Relaxed point defects in GaN (P63mc)

Each is one defect in a periodic cell, named by the atoms that it adds and removes. Nearby atoms may have rearranged, and its site needn't be the most stable one. Unless it was free, the lattice is the bulk crystal's, which may come from another functional.

One interstitial Li atom (Ga70LiN70, charge +1), relaxed in r2SCAN:
141
Lattice="9.5494 5.5134 -5.1835 3.1831 11.0267 5.1835 11.141 -2.7567 5.1835" pbc="T T T"
Li 9.546 5.51 -3.99
N 7.986 4.611 -3.255
N 11.112 4.612 -3.254
N 9.55 7.318 -3.254
Ga 6.373 3.68 -2.599
Ga 9.549 3.602 -2.539
Ga 7.894 6.469 -2.54
Ga 11.206 6.47 -2.539
N 1.58 0.911 -0.624
N 6.372 3.678 -0.65
N 9.55 3.67 -0.62
N 12.729 3.681 -0.65
N 15.917 3.674 -0.64
N 7.955 6.434 -0.62
N 11.148 6.435 -0.618
N 14.327 6.433 -0.64
N 9.553 9.182 -0.65
N 12.736 9.19 -0.64
N 11.141 11.946 -0.64
Ga 3.188 1.84 0
Ga 6.368 1.839 -0.003
Ga 9.546 1.825 0.009
Ga 12.73 1.842 -0.007
Ga 4.777 4.595 -0.003
Ga 7.954 4.592 0.012
Ga 11.146 4.593 0.012
Ga 14.323 4.598 -0.002
Ga 17.503 4.596 0.001
Ga 6.354 7.354 0.009
Ga 9.551 7.356 0.012
Ga 12.746 7.359 0.015
Ga 15.917 7.352 0.003
Ga 7.96 10.103 -0.007
Ga 11.144 10.105 -0.002
Ga 14.326 10.108 0.003
Ga 12.732 12.86 0.001
N 4.769 -0.916 1.95
N 6.372 1.84 1.949
N 12.741 1.844 1.945
N 15.922 1.838 1.949
N 1.591 4.588 1.95
N 4.779 4.599 1.949
N 14.32 4.598 1.949
N 19.101 7.341 1.95
N 7.967 10.112 1.945
N 11.142 10.103 1.949
N 9.553 12.87 1.949
N 15.908 12.872 1.95
N 3.204 1.85 1.952
N 9.546 1.84 1.953
N 7.956 4.594 1.954
N 11.139 4.595 1.956
N 17.487 4.604 1.954
N 6.366 7.348 1.953
N 9.549 7.35 1.956
N 12.735 7.353 1.961
N 15.914 7.354 1.954
N 14.326 10.105 1.954
N 17.506 10.107 1.953
N 12.731 12.842 1.954
Ga 4.791 0.921 2.594
Ga 7.959 0.918 2.593
Ga 11.145 0.936 2.567
Ga 14.326 0.919 2.589
Ga 3.193 3.689 2.594
Ga 6.366 3.676 2.594
Ga 9.547 3.678 2.592
Ga 12.733 3.68 2.591
Ga 15.899 3.675 2.593
Ga 4.774 6.434 2.593
Ga 7.958 6.43 2.592
Ga 11.143 6.434 2.595
Ga 14.325 6.434 2.596
Ga 17.499 6.444 2.596
Ga 20.692 6.425 2.585
Ga 6.383 9.184 2.566
Ga 9.554 9.188 2.591
Ga 12.735 9.19 2.596
Ga 15.915 9.189 2.594
Ga 19.096 9.185 2.588
Ga 7.959 11.948 2.589
Ga 11.132 11.932 2.593
Ga 14.33 11.933 2.595
Ga 17.502 11.946 2.588
Ga 15.91 14.708 2.585
N 7.961 0.916 4.545
N 14.324 0.917 4.542
N 11.145 0.974 4.522
N 6.366 3.674 4.544
N 9.547 3.681 4.542
N 12.738 3.685 4.542
N 15.913 3.674 4.543
N 4.774 6.435 4.545
N 7.962 6.426 4.542
N 11.144 6.433 4.547
N 14.327 6.435 4.55
N 17.507 6.43 4.547
N 6.417 9.163 4.521
N 9.561 9.187 4.542
N 12.737 9.189 4.55
N 15.915 9.188 4.549
N 19.092 9.18 4.54
N 7.957 11.945 4.542
N 11.139 11.942 4.543
N 14.322 11.945 4.547
N 17.497 11.942 4.54
N 20.641 11.916 4.519
N 9.564 -1.846 4.561
N 3.184 9.204 4.562
Ga 11.143 -0.82 5.108
Ga 4.862 10.059 5.108
Ga 22.195 12.814 5.106
Ga 9.537 1.855 5.182
Ga 12.749 1.86 5.183
Ga 7.956 4.593 5.184
Ga 11.14 4.594 5.177
Ga 14.325 4.601 5.187
Ga 6.375 7.331 5.182
Ga 9.549 7.35 5.177
Ga 12.734 7.352 5.185
Ga 15.916 7.353 5.187
Ga 7.985 10.11 5.182
Ga 11.147 10.105 5.187
Ga 14.327 10.107 5.187
Ga 17.505 10.106 5.182
Ga 20.679 10.084 5.181
Ga 19.073 12.866 5.181
N 11.138 4.586 7.128
N 14.322 4.596 7.141
N 12.728 7.349 7.145
N 15.918 7.35 7.146
N 9.54 7.353 7.128
N 11.141 10.106 7.141
N 14.324 10.111 7.146
N 17.506 10.107 7.138
Ga 11.123 6.422 7.746
Ga 12.729 3.674 7.773
Ga 14.323 6.432 7.773
Ga 9.546 9.187 7.773
Ga 12.731 9.189 7.773
Ga 15.917 9.19 7.772
